Relaxed structures from a DFT study of interstitial H near the interface of HfO2/SiO2 on Si(110)

They can include metastable forms and reference structures, such as a clean host or a free molecule. Learned potentials proposed many of the starting structures, and made any amorphous part.

A periodic cell (H5Hf34O130Si122, charge +1), relaxed in r2SCAN:
291
Lattice="10.8885 0 0 0 11.549 0 -0.6497 0.8591 35.8661" pbc="T T T"
Si 2.407 5.867 0.127
Si 8.019 6.013 0.237
Si 6.707 7.985 0.244
Si 2.552 9.872 0.242
Si 6.756 3.974 0.314
Si 1.181 7.919 0.285
Si 7.903 10.044 0.337
Si 6.495 0.382 0.511
Si 2.592 2.145 0.451
Si 8.091 2.063 0.517
Si 1.114 3.951 0.5
Si 1.239 0.237 0.554
Si 3.925 5.972 2.054
Si 5.356 4.082 2.247
Si 9.335 5.986 2.238
Si 5.305 7.915 2.169
Si 3.888 9.807 2.216
Si 10.723 7.922 2.254
Si 9.329 9.858 2.26
Si 5.179 0.215 2.388
Si 10.764 0.177 2.439
Si 9.438 2.11 2.406
Si 3.935 2.193 2.358
Si 10.701 4.067 2.414
Si 2.59 5.994 4.093
Si 6.617 7.898 4.149
Si 6.641 0.194 4.23
Si 7.987 2.129 4.248
Si 6.661 4.081 4.206
Si 8.012 6.003 4.186
Si 1.186 7.898 4.188
Si 2.564 9.801 4.189
Si 7.993 9.813 4.202
Si 1.246 0.195 4.294
Si 2.543 2.168 4.251
Si 1.205 4.098 4.285
Si 5.279 0.206 6.139
Si 3.934 2.144 6.144
Si 5.287 4.071 6.119
Si 3.913 5.986 6.079
Si 9.359 5.995 6.124
Si 5.28 7.897 6.087
Si 10.741 7.9 6.137
Si 3.934 9.819 6.119
Si 9.359 9.817 6.137
Si 10.721 0.201 6.153
Si 9.366 2.137 6.172
Si 10.723 4.075 6.204
Si 1.225 0.2 8.025
Si 7.989 5.991 8.034
Si 6.609 7.896 8.023
Si 6.63 0.21 8.062
Si 2.573 2.137 8.066
Si 7.999 2.137 8.102
Si 1.209 4.057 8.13
Si 6.637 4.059 8.052
Si 2.579 5.97 8.056
Si 1.227 7.909 8.055
Si 2.584 9.829 8.061
Si 7.974 9.815 8.06
Si 9.412 6.003 9.905
Si 10.696 11.734 9.868
Si 3.892 2.143 10.019
Si 9.402 2.129 10.015
Si 5.308 4.034 10
Si 3.915 5.938 10.026
Si -0.138 7.924 9.968
Si 5.247 7.891 9.95
Si 3.91 9.832 10.032
Si 9.35 9.821 9.975
Si 5.269 11.759 9.982
Si -0.164 4.078 10.065
Si 6.851 4.025 11.809
Si 8.086 6 11.802
Si 6.7 7.881 11.783
Si 1.121 11.738 11.754
Si 2.367 2.175 11.851
Si 1.241 7.875 11.883
Si 8.033 9.826 11.944
Si 6.669 11.774 11.864
Si 8.109 2.062 11.99
Si 2.542 5.946 11.984
Si 2.521 9.851 11.975
Si 1.026 4.075 12.125
Si 5.367 4.102 13.534
Si 5.154 0.444 13.621
Si 3.826 2.344 13.605
Si 5.377 8.007 13.68
Si -0.129 11.714 13.708
Si 4.062 6.01 13.8
Si 9.277 5.997 13.811
Si -0.076 7.78 13.797
Si 9.493 9.689 13.846
Si 4.098 9.93 13.754
Si 9.224 1.896 14.126
Si 10.443 3.992 14.156
O 1.235 11.859 14.688
H 5.868 0.718 14.872
H 8.286 6.214 14.904
O 6.35 8.325 14.973
O 3.275 2.783 15.139
O 5.625 3.959 15.211
O 0.826 7.785 15.213
O 3.493 5.484 15.297
O 8.753 9.343 15.296
O 8.255 1.467 15.431
O 3.85 9.717 15.388
O 0.259 4.231 15.668
Si 4.095 4.04 15.839
Si 7.271 9.225 15.933
O 6.833 10.78 16.135
Si 1.239 11.528 16.255
O 0.418 10.142 16.401
Si 7.608 0.574 16.639
Si 0.917 8.614 16.587
Si 3.434 9.914 16.91
O 0.468 1.13 17.032
O 2.678 11.352 16.962
Si -0.122 4.503 17.2
O 2.413 8.677 17.213
O 4.037 3.936 17.438
O 9.42 5.402 17.376
O 7.189 8.487 17.362
O 6.526 1.406 17.548
O -0.053 8.026 17.717
O 8.766 11.634 17.682
O 10.408 3.173 18.049
O 1.077 5.243 18.015
O 4.518 9.925 18.122
Si 0.455 1.923 18.409
Si 8.644 5.758 18.722
O 7.05 5.871 18.659
O 1.923 2.302 19.013
Si 6.501 1.799 19.123
O 8.966 7.336 19.188
Hf 6.84 7.932 19.174
Hf 3.626 3.72 19.332
Si 10.469 8.003 19.265
O 7.303 3.159 19.366
Hf 9.1 11.141 19.531
Si 1.24 5.54 19.62
O -0.131 1.024 19.672
O 4.759 7.902 19.679
Si 4.193 9.475 19.664
O 4.986 2.063 19.756
O 2.826 5.588 19.879
O 7.68 9.625 19.912
O 7.243 0.615 20.011
O 0.561 6.969 20.022
O 10.356 9.441 20.015
O 8.993 4.988 20.112
O 2.693 9.788 20.131
O 0.574 4.335 20.471
O 5.006 4.766 20.501
Hf 6.987 4.557 20.729
O 5.174 10.119 20.781
O 6.682 6.703 21.026
Hf 1.592 1.5 21.074
O 2.962 2.983 21.148
Hf 4.464 6.623 21.406
Hf 6.862 10.749 21.614
O 9.015 11.275 21.603
O 3.139 12.043 21.777
Hf 10.095 4.602 21.916
Hf 4.569 2.132 21.957
O 3.062 7.956 22.022
O 6.368 3.082 22.071
O 9.516 7.454 22.076
Hf 2.455 9.997 22.138
O 0.68 11.205 22.061
Hf 9.96 9.408 22.251
O 8.086 5.007 22.569
O 7.773 9.209 22.622
O 5.632 12.051 22.609
O 9.409 2.809 22.682
O 0.979 2.182 22.843
O 3.392 5.568 22.826
Hf 7.712 7.13 22.814
O 0.505 5.535 22.948
O 0.916 8.768 22.955
O 5.586 7.419 23.092
Hf 10.147 0.87 23.227
Hf 1.768 6.962 23.437
O 3.746 2.868 23.745
Hf 7.556 2.954 23.747
O 3.746 10.055 23.742
O 8.216 0.944 23.937
O 9.747 10.38 24.03
O 5.978 4.692 24.436
O 6.243 10.203 24.534
Hf 4.938 11.745 24.549
Hf 3.997 4.82 24.56
Hf 4.833 8.519 24.58
O 6.061 1.913 24.793
Hf 1.893 2.291 24.769
O 8.345 6.871 24.772
O 3.294 7.185 24.826
O 0.174 1.116 25.01
Hf 8.172 10.739 25.23
O 3.131 0.766 25.292
O 2.066 4.255 25.297
O 0.615 6.666 25.326
O 7.969 3.559 25.636
Hf 7.153 5.496 25.997
O 5.83 7.077 25.963
Hf 9.849 7.366 26.129
O -0.32 9.184 26.338
O 8.852 12.024 26.515
O 3.84 5.439 26.65
O 4.586 9.274 26.57
O 5.378 11.814 26.621
Hf 6.464 2.387 26.742
O 7.51 9.677 26.846
O 1.598 2.009 26.899
Hf 1.676 5.663 26.869
Hf -0.112 12.053 27.055
O 4.417 2.575 27.177
O 8.609 6.148 27.302
Hf 3.305 0.775 27.427
O 6.219 4.332 27.377
Hf 4.439 7.366 27.427
O 1.796 10.856 27.39
O 2.441 7.611 27.529
O 0.123 4.507 27.556
Hf 5.905 10.17 27.833
O 0.017 7.124 27.942
Hf 0.952 9.051 27.876
Hf 4.386 4.197 28.41
O -0.432 1.711 28.513
O 6.826 1.722 28.535
O 2.443 4.544 28.506
O -0.464 10.497 28.536
Hf 1.045 2.987 28.718
O 5.44 8.517 28.892
Hf 9.767 5.565 28.954
O 4.862 6.091 29
O 4.36 11.376 29
O 2.677 1.778 29.25
O 8.003 11.276 29.552
O 8.223 4.572 29.729
Si 9.469 10.62 29.835
H 2.478 9.87 29.86
Si 7.324 1.16 29.951
O 1.89 9.108 30.019
O 0.188 4.295 30.124
O 9.123 9.122 30.216
O 4.702 3.28 30.283
Hf 4.15 1.115 30.58
O 8.379 2.15 30.638
O 9.77 6.717 30.571
Hf 5.383 7.2 30.607
O 6.066 0.892 30.919
O 10.321 11.418 30.933
O 7.246 7.443 31.027
Si 8.174 3.701 31.085
Si 8.798 7.856 31.15
O 4.025 8.396 31.373
Si 2.442 8.467 31.522
O 0.425 2.273 31.614
Si 0.056 3.862 31.698
Si 5.197 4.019 31.698
O 4.85 5.574 31.665
O 1.759 7.042 31.804
O 6.789 3.845 31.892
Si -0.251 0.876 32.142
O 9.397 4.064 32.109
O 3.277 11.713 32.059
O 1.124 4.649 32.617
O 9.039 8.352 32.67
O 1.993 9.483 32.668
O 4.406 3.077 32.78
O 9.269 1.138 32.941
Si 1.274 6.196 33.117
Si 2.279 11.014 33.134
O 0.854 11.756 33.095
O -0.2 6.613 33.584
Si 9.586 7.696 34.028
Si 4.353 3.051 34.422
O 2.267 6.453 34.389
Si 8.963 1.172 34.521
O 2.766 10.948 34.681
O 8.409 6.927 34.818
O 8.141 2.512 34.92
O 2.808 3.065 34.896
O 5.119 4.407 34.901
O -0.603 8.841 34.931
H 5.152 8.826 34.919
O 8.195 11.341 34.905
O 5.039 1.686 34.974
O -0.49 1.283 35.213
H -0.484 4.629 35.229

A periodic cell (H5Hf34O130Si122, charge +1), relaxed in r2SCAN:
291
Lattice="10.8885 0 0 0 11.549 0 -0.6497 0.8591 35.8661" pbc="T T T"
Si 2.381 5.821 0.223
Si 8.011 6.002 0.24
Si 2.534 9.824 0.202
Si 6.751 3.966 0.333
Si 1.162 7.881 0.303
Si 6.704 7.976 0.253
Si 7.899 10.039 0.34
Si 1.246 0.205 0.539
Si 6.488 0.377 0.509
Si 2.59 2.12 0.468
Si 8.087 2.055 0.532
Si 1.089 3.908 0.565
Si 3.922 5.954 2.1
Si 9.324 5.968 2.246
Si 5.298 7.902 2.178
Si 3.876 9.79 2.191
Si 5.351 4.062 2.265
Si 10.707 7.905 2.267
Si 9.318 9.845 2.268
Si 5.172 0.195 2.387
Si 10.765 0.156 2.43
Si 9.423 2.082 2.428
Si 3.931 2.173 2.373
Si 10.672 4.04 2.459
Si 2.58 5.981 4.122
Si 6.626 0.173 4.238
Si 6.657 4.063 4.22
Si 8.001 5.989 4.193
Si 1.178 7.886 4.196
Si 6.609 7.886 4.157
Si 2.56 9.787 4.178
Si 7.986 9.8 4.213
Si 1.239 0.178 4.292
Si 7.973 2.104 4.266
Si 2.536 2.152 4.262
Si 1.198 4.082 4.309
Si 5.268 0.192 6.147
Si 5.279 4.058 6.13
Si 3.907 5.974 6.098
Si 9.353 5.985 6.129
Si 5.273 7.887 6.095
Si 10.735 7.89 6.145
Si 3.924 9.806 6.117
Si 9.353 9.806 6.145
Si 10.717 0.188 6.155
Si 3.926 2.131 6.154
Si 9.36 2.122 6.183
Si 10.714 4.063 6.222
Si 1.22 0.191 8.029
Si 7.983 5.983 8.04
Si 6.603 7.888 8.03
Si 6.623 0.201 8.069
Si 2.567 2.129 8.075
Si 7.992 2.127 8.111
Si 1.203 4.048 8.143
Si 6.632 4.051 8.06
Si 2.572 5.962 8.072
Si 1.221 7.9 8.063
Si 2.577 9.819 8.063
Si 7.969 9.807 8.067
Si 9.407 5.998 9.91
Si 10.692 11.73 9.871
Si 3.889 2.138 10.027
Si 9.398 2.123 10.022
Si 5.304 4.029 10.007
Si 3.912 5.933 10.037
Si -0.144 7.919 9.975
Si 5.243 7.887 9.956
Si 3.904 9.827 10.034
Si 9.345 9.817 9.981
Si 5.264 11.753 9.988
Si -0.169 4.073 10.075
Si 6.848 4.023 11.813
Si 8.083 5.998 11.806
Si 6.699 7.88 11.786
Si 1.117 11.737 11.757
Si 2.364 2.173 11.858
Si 1.237 7.872 11.888
Si 6.665 11.772 11.869
Si 8.105 2.06 11.995
Si 2.539 5.945 11.993
Si 2.515 9.848 11.977
Si 8.031 9.825 11.95
Si 1.024 4.074 12.132
Si 5.366 4.103 13.538
Si 5.149 0.444 13.624
Si 3.823 2.346 13.611
Si 5.377 8.011 13.682
Si -0.131 11.722 13.711
Si 4.062 6.013 13.806
Si 9.275 6.001 13.815
Si -0.077 7.784 13.802
Si 9.495 9.694 13.85
Si 4.094 9.929 13.754
Si 9.221 1.903 14.129
Si 10.442 3.997 14.158
O 1.234 11.878 14.688
H 5.862 0.71 14.877
H 8.281 6.216 14.908
O 6.353 8.337 14.97
O 3.275 2.787 15.146
O 5.626 3.961 15.214
O 0.827 7.793 15.218
O 3.494 5.487 15.303
O 8.757 9.351 15.3
O 8.252 1.477 15.434
O 3.849 9.715 15.387
O 0.263 4.24 15.667
Si 4.097 4.043 15.844
Si 7.273 9.235 15.934
O 6.838 10.79 16.14
Si 1.245 11.544 16.255
O 0.425 10.156 16.396
Si 7.61 0.585 16.645
Si 0.919 8.628 16.588
Si 3.437 9.923 16.91
O 0.479 1.142 17.04
O 2.687 11.364 16.955
Si -0.116 4.518 17.198
O 2.413 8.689 17.217
O 4.043 3.944 17.442
O 9.427 5.42 17.37
O 7.19 8.495 17.36
O 6.524 1.413 17.552
O -0.053 8.047 17.719
O 8.772 11.651 17.686
O 10.417 3.189 18.049
O 1.083 5.263 18.009
O 4.523 9.936 18.12
Si 0.465 1.942 18.414
Si 8.65 5.78 18.715
O 7.056 5.89 18.656
O 1.932 2.322 19.018
Si 6.505 1.816 19.125
O 8.97 7.356 19.187
Hf 6.845 7.953 19.175
Hf 3.634 3.741 19.337
Si 10.473 8.023 19.267
O 7.307 3.179 19.354
Hf 9.108 11.164 19.536
Si 1.247 5.558 19.614
O -0.122 1.046 19.678
O 4.765 7.919 19.681
Si 4.199 9.492 19.663
O 4.992 2.083 19.762
O 2.831 5.607 19.876
O 7.687 9.648 19.907
O 7.253 0.638 20.017
O 0.565 6.984 20.019
O 10.363 9.46 20.019
O 9.002 5.008 20.102
O 2.7 9.807 20.131
O 0.581 4.35 20.463
O 5.014 4.791 20.5
Hf 6.995 4.578 20.717
O 5.183 10.137 20.777
O 6.694 6.722 21.022
Hf 1.6 1.528 21.082
O 2.971 3.01 21.156
Hf 4.478 6.647 21.411
Hf 6.869 10.767 21.614
O 9.025 11.296 21.608
O 3.147 12.066 21.768
Hf 10.107 4.637 21.907
Hf 4.578 2.155 21.962
O 3.076 7.981 22.021
O 6.38 3.101 22.056
O 9.531 7.47 22.07
Hf 2.466 10.022 22.138
O 0.687 11.227 22.067
Hf 9.97 9.429 22.253
O 8.094 5.024 22.562
O 7.791 9.225 22.609
O 5.638 12.071 22.601
O 9.438 2.837 22.669
O 3.41 5.591 22.837
Hf 7.725 7.154 22.806
O 1.003 2.192 22.866
O 0.529 5.558 22.934
O 0.926 8.791 22.957
O 5.6 7.459 23.082
Hf 10.167 0.895 23.234
Hf 1.786 6.986 23.436
Hf 7.577 2.992 23.725
O 3.758 10.09 23.738
O 3.749 2.883 23.755
O 8.233 0.985 23.93
O 9.751 10.4 24.04
O 5.988 4.734 24.416
O 6.264 10.232 24.506
Hf 4.006 4.834 24.568
Hf 4.845 8.554 24.573
Hf 4.964 11.778 24.552
O 6.066 1.962 24.756
Hf 1.909 2.304 24.795
O 8.372 6.895 24.756
O 3.309 7.229 24.826
O 0.186 1.127 25.027
Hf 8.175 10.785 25.222
O 3.156 0.772 25.318
O 2.076 4.268 25.316
O 0.643 6.675 25.308
O 7.985 3.592 25.617
O 5.85 7.11 25.943
Hf 7.17 5.529 25.971
Hf 9.886 7.396 26.105
O -0.251 9.193 26.346
O 8.847 12.074 26.521
O 4.627 9.32 26.572
O 5.484 11.858 26.603
Hf 6.483 2.418 26.713
O 3.846 5.479 26.651
O 7.564 9.68 26.814
O 1.605 2.019 26.921
Hf 1.688 5.694 26.886
O 4.418 2.598 27.139
Hf -0.112 12.065 27.07
O 6.214 4.372 27.331
O 8.635 6.173 27.283
Hf 3.33 0.79 27.441
Hf 4.479 7.403 27.418
O 1.797 10.889 27.449
O 0.131 4.501 27.576
O 2.484 7.661 27.554
Hf 5.98 10.196 27.834
O 0.074 7.086 27.884
Hf 0.99 9.077 27.907
Hf 4.405 4.199 28.393
O -0.418 1.719 28.533
O 2.459 4.55 28.502
O 10.357 10.47 28.526
O 6.774 1.917 28.572
Hf 1.057 2.997 28.747
Hf 9.79 5.585 28.915
O 5.567 8.513 28.853
O 4.899 6.097 28.981
O 4.454 11.433 28.969
O 2.697 1.784 29.253
O 7.935 11.385 29.404
O 8.254 4.662 29.766
Si 9.355 10.654 29.779
Si 7.292 1.253 29.931
O 1.156 8.541 30.091
O 0.21 4.346 30.157
O 8.827 9.23 30.243
O 4.681 3.308 30.288
H 0.363 7.943 30.254
O 9.844 6.929 30.445
Hf 4.159 1.107 30.578
O 8.371 2.209 30.634
Hf 5.327 7.211 30.57
O 6.079 0.937 30.94
O 3.746 8.368 30.913
O 10.195 11.427 30.9
Si 8.164 3.756 31.097
O 7.214 7.352 31.07
Si 8.724 7.895 31.13
Si 2.233 8.332 31.398
O 0.376 2.255 31.553
Si 0.045 3.847 31.712
Si 5.168 4.054 31.698
O 4.801 5.61 31.661
O 6.767 3.906 31.882
O 1.819 6.887 31.953
Si -0.304 0.865 32.1
O 9.391 4.096 32.123
O 3.28 11.704 32.052
O 1.947 9.453 32.499
O 9.074 8.315 32.65
O 1.101 4.537 32.719
O 4.397 3.108 32.791
O 9.247 1.156 32.941
Si 2.238 10.956 33.046
O 0.818 11.715 33.007
Si 1.274 6.077 33.237
O -0.209 6.546 33.626
Si 9.583 7.652 34.024
Si 4.347 3.057 34.43
Si 8.969 1.17 34.524
O 2.254 6.338 34.51
O 2.693 10.839 34.604
O 8.374 6.917 34.8
O 8.155 2.509 34.944
O 2.806 3.068 34.916
O 5.118 4.407 34.917
O -0.604 8.792 34.932
H 5.148 8.813 34.928
O 8.204 11.338 34.916
O 5.032 1.685 34.973
O -0.469 1.269 35.186
H -0.498 4.616 35.28

A periodic cell (H5Hf34O130Si122, charge +1), relaxed in r2SCAN:
291
Lattice="10.8885 0 0 0 11.549 0 -0.6497 0.8591 35.8661" pbc="T T T"
Si 2.407 5.84 0.164
Si 8.021 6.009 0.239
Si 6.77 3.963 0.321
Si 1.192 7.899 0.298
Si 6.705 7.976 0.262
Si 2.558 9.854 0.254
Si 7.905 10.03 0.352
Si 6.502 0.375 0.516
Si 8.106 2.049 0.517
Si 2.598 2.128 0.465
Si 1.113 3.929 0.532
Si 1.246 0.218 0.558
Si 3.934 5.955 2.075
Si 9.341 5.976 2.242
Si 5.307 7.902 2.187
Si 3.896 9.797 2.227
Si 5.369 4.066 2.257
Si 10.729 7.911 2.263
Si 9.332 9.847 2.273
Si 5.189 0.204 2.396
Si 10.767 0.167 2.442
Si 9.438 2.097 2.417
Si 3.943 2.18 2.37
Si 10.699 4.053 2.439
Si 2.596 5.983 4.109
Si 6.646 0.182 4.242
Si 6.669 4.07 4.218
Si 8.019 5.993 4.193
Si 1.193 7.888 4.197
Si 6.624 7.887 4.162
Si 2.57 9.793 4.198
Si 7.999 9.803 4.217
Si 1.251 0.186 4.298
Si 7.991 2.116 4.262
Si 2.55 2.158 4.262
Si 1.21 4.087 4.302
Si 5.294 4.063 6.131
Si 3.92 5.978 6.093
Si 9.366 5.987 6.132
Si 5.286 7.889 6.1
Si 10.749 7.892 6.147
Si 3.94 9.811 6.129
Si 9.367 9.809 6.149
Si 5.285 0.198 6.151
Si 10.729 0.193 6.161
Si 3.94 2.136 6.155
Si 9.374 2.129 6.183
Si 10.729 4.067 6.22
Si 1.233 0.194 8.034
Si 7.997 5.985 8.043
Si 6.616 7.89 8.034
Si 6.638 0.204 8.073
Si 2.581 2.131 8.078
Si 8.006 2.131 8.113
Si 1.216 4.051 8.143
Si 6.645 4.053 8.062
Si 2.586 5.964 8.07
Si 1.235 7.902 8.066
Si 2.591 9.822 8.072
Si 7.982 9.809 8.071
Si 9.42 5.999 9.914
Si 10.704 11.731 9.877
Si 3.901 2.139 10.03
Si 9.41 2.124 10.025
Si 5.317 4.03 10.011
Si 3.924 5.933 10.038
Si -0.13 7.92 9.979
Si 5.256 7.887 9.961
Si 3.918 9.828 10.042
Si 9.358 9.818 9.986
Si 5.277 11.755 9.993
Si -0.156 4.074 10.077
Si 6.86 4.023 11.818
Si 8.096 5.998 11.811
Si 6.71 7.879 11.793
Si 1.13 11.737 11.763
Si 2.376 2.172 11.863
Si 1.25 7.872 11.893
Si 6.677 11.772 11.874
Si 8.118 2.06 12
Si 2.552 5.944 11.996
Si 2.529 9.848 11.985
Si 8.042 9.824 11.955
Si 1.036 4.073 12.137
Si 5.378 4.101 13.544
Si 5.162 0.442 13.631
Si 3.836 2.343 13.616
Si 5.388 8.008 13.69
Si -0.119 11.716 13.717
Si 4.073 6.01 13.81
Si 9.287 5.998 13.821
Si -0.066 7.782 13.807
Si 4.106 9.928 13.763
Si 9.503 9.691 13.856
Si 9.234 1.899 14.135
Si 10.454 3.995 14.166
O 1.246 11.865 14.696
H 5.877 0.713 14.882
H 8.294 6.215 14.913
O 6.362 8.331 14.98
O 3.287 2.784 15.151
O 5.637 3.959 15.22
O 0.836 7.793 15.223
O 3.504 5.484 15.307
O 8.766 9.346 15.306
O 8.265 1.471 15.439
O 3.861 9.715 15.396
O 0.272 4.236 15.677
Si 4.107 4.04 15.85
Si 7.283 9.229 15.943
O 6.848 10.785 16.147
Si 1.254 11.537 16.264
O 0.431 10.152 16.411
Si 0.927 8.623 16.596
Si 7.621 0.579 16.651
Si 3.446 9.918 16.919
O 0.489 1.141 17.042
O 2.694 11.357 16.967
Si -0.108 4.511 17.209
O 2.422 8.683 17.223
O 4.051 3.94 17.448
O 9.434 5.411 17.382
O 7.2 8.489 17.37
O 6.538 1.41 17.558
O -0.043 8.036 17.726
O 8.783 11.644 17.691
O 1.091 5.254 18.021
O 10.424 3.182 18.059
O 4.531 9.928 18.13
Si 0.474 1.934 18.419
Si 8.659 5.771 18.728
O 7.065 5.882 18.668
O 1.94 2.315 19.025
Si 6.517 1.81 19.132
O 8.979 7.347 19.196
Hf 6.854 7.944 19.185
Hf 3.643 3.733 19.344
Si 10.482 8.014 19.274
O 7.316 3.172 19.366
Hf 9.118 11.154 19.541
Si 1.256 5.552 19.626
O -0.112 1.034 19.682
O 4.773 7.909 19.691
Si 4.208 9.482 19.673
O 5.002 2.075 19.767
O 2.841 5.599 19.886
O 7.697 9.638 19.916
O 7.263 0.629 20.022
O 0.576 6.979 20.028
O 10.373 9.451 20.025
O 9.011 5 20.116
O 2.709 9.796 20.142
O 0.591 4.346 20.478
O 5.022 4.78 20.513
Hf 7.004 4.57 20.731
O 5.193 10.128 20.786
O 6.701 6.715 21.035
Hf 1.61 1.515 21.086
O 2.98 2.998 21.16
Hf 4.484 6.637 21.423
Hf 6.88 10.758 21.62
O 9.034 11.286 21.613
O 3.157 12.056 21.78
Hf 10.115 4.626 21.923
Hf 4.588 2.146 21.967
O 3.083 7.97 22.037
O 6.388 3.092 22.068
O 9.537 7.46 22.081
Hf 2.473 10.011 22.149
O 0.696 11.217 22.072
Hf 9.979 9.418 22.261
O 8.103 5.016 22.575
O 7.797 9.217 22.622
O 5.65 12.062 22.609
O 9.439 2.826 22.682
Hf 7.733 7.143 22.822
O 1.005 2.188 22.863
O 3.414 5.586 22.852
O 0.53 5.55 22.958
O 0.933 8.78 22.967
O 5.606 7.441 23.097
Hf 10.169 0.884 23.237
Hf 1.79 6.976 23.456
Hf 7.581 2.977 23.74
O 3.766 10.076 23.748
O 3.76 2.879 23.758
O 8.238 0.967 23.941
O 9.762 10.39 24.044
O 5.998 4.716 24.43
O 6.267 10.216 24.523
Hf 4.017 4.823 24.578
Hf 4.851 8.539 24.585
Hf 4.968 11.764 24.555
O 6.074 1.945 24.775
Hf 1.915 2.299 24.79
O 8.38 6.885 24.774
O 3.31 7.22 24.851
O 0.192 1.121 25.024
Hf 8.185 10.763 25.232
O 3.161 0.77 25.31
O 2.084 4.26 25.321
O 0.65 6.676 25.337
O 7.995 3.575 25.631
Hf 7.181 5.511 25.989
O 5.857 7.091 25.956
Hf 9.885 7.387 26.137
O -0.265 9.192 26.361
O 8.861 12.048 26.528
O 4.619 9.295 26.582
O 5.462 11.836 26.609
Hf 6.491 2.398 26.73
O 3.852 5.46 26.663
O 7.556 9.675 26.834
O 1.614 2.008 26.913
Hf 1.691 5.678 26.901
Hf -0.095 12.047 27.063
O 4.43 2.579 27.162
O 6.226 4.346 27.347
O 8.634 6.162 27.304
Hf 3.333 0.774 27.438
Hf 4.484 7.378 27.432
O 1.802 10.873 27.41
O 0.145 4.496 27.569
O 2.489 7.637 27.617
Hf 5.958 10.175 27.838
O 0.068 7.098 27.928
Hf 1.001 9.061 27.91
Hf 4.412 4.189 28.406
O -0.402 1.69 28.539
O 2.468 4.538 28.519
O -0.49 10.47 28.546
O 6.814 1.841 28.569
Hf 1.063 2.983 28.728
O 5.548 8.498 28.871
Hf 9.78 5.568 28.952
O 4.917 6.078 28.989
O 4.45 11.413 28.975
O 2.693 1.76 29.256
O 7.971 11.339 29.483
O 8.239 4.576 29.733
Si 9.394 10.618 29.8
Si 7.309 1.213 29.953
O 0.201 4.294 30.143
O 1.424 9.072 30.16
O 8.943 9.157 30.212
O 4.694 3.278 30.29
O 9.734 6.771 30.527
H 0.875 9.795 30.518
Hf 4.162 1.093 30.579
Hf 5.354 7.192 30.594
O 8.39 2.159 30.663
O 6.08 0.914 30.944
O 10.31 11.334 30.931
Si 8.175 3.715 31.093
O 7.199 7.423 31.135
O 3.851 8.372 31.074
Si 8.746 7.867 31.157
Si 2.322 8.429 31.481
O 0.395 2.236 31.597
Si 0.052 3.834 31.708
Si 5.183 4.025 31.7
O 4.815 5.578 31.664
O 6.781 3.872 31.883
O 1.747 6.982 31.864
Si -0.26 0.833 32.129
O 9.398 4.066 32.121
O 3.307 11.706 32.081
O 1.116 4.589 32.66
O 9.102 8.36 32.657
O 2.036 9.451 32.676
O 4.409 3.084 32.792
O 9.266 1.084 32.939
Si 2.303 10.991 33.134
O 0.862 11.706 33.052
Si 1.264 6.136 33.166
O -0.213 6.562 33.62
Si 9.597 7.684 34.027
Si 4.357 3.048 34.431
O 2.26 6.398 34.432
Si 8.978 1.138 34.524
O 2.763 10.935 34.688
O 8.387 6.951 34.803
O 8.167 2.484 34.928
O 2.814 3.057 34.911
O 5.124 4.403 34.914
O -0.578 8.818 34.933
H 5.149 8.818 34.937
O 8.206 11.314 34.922
O 5.045 1.681 34.98
O -0.463 1.245 35.192
H -0.485 4.612 35.26
